Relaxed crystal structures

HgNbS2 (P-6m2), relaxed in r2SCAN+rVV10:
{"group": "P-6m2", "cell": {"a": 3.302, "c": 8.964}, "sites": [["Hg", "1a", 0, 0, 0], ["Nb", "1d", "1/3", "2/3", 0.5], ["S", "2g", 0, 0, 0.326]]}

In3NbS2 (P-6m2), relaxed in r2SCAN+rVV10:
{"group": "P-6m2", "cell": {"a": 3.324, "c": 13.961}, "sites": [["In", "1e", "2/3", "1/3", 0], ["In", "2g", 0, 0, 0.1965], ["Nb", "1d", "1/3", "2/3", 0.5], ["S", "2g", 0, 0, 0.3887]]}

NbAg4S2 (P321), relaxed in r2SCAN+rVV10:
{"group": "P321", "cell": {"a": 5.78, "c": 12.672}, "sites": [["Ag", "1a", 0, 0, 0], ["Ag", "3e", 0.5067, 0, 0], ["Ag", "2d", "1/3", "2/3", 0.1868], ["Ag", "6g", 0.3336, 0.1572, 0.1828], ["Nb", "1b", 0, 0, 0.5], ["Nb", "2d", "1/3", "2/3", 0.4976], ["S", "6g", 0.3352, 0.0067, 0.3767]]}

KNb2S4 (P-6m2), relaxed in r2SCAN+rVV10:
{"group": "P-6m2", "cell": {"a": 6.749, "c": 7.926}, "sites": [["K", "1c", "1/3", "2/3", 0], ["K", "1e", "2/3", "1/3", 0], ["Nb", "1d", "1/3", "2/3", 0.5], ["Nb", "3k", 0.8383, 0.1617, 0.5], ["S", "2g", 0, 0, 0.2997], ["S", "6n", 0.5004, 0.4996, 0.3071]]}

NbSbS2 (P63/mmc), relaxed in r2SCAN+rVV10:
{"group": "P6_3/mmc", "cell": {"a": 3.346, "c": 17.111}, "sites": [["Sb", "2a", 0, 0, 0], ["Nb", "2c", "1/3", "2/3", 0.25], ["S", "4e", 0, 0, 0.1598]]}
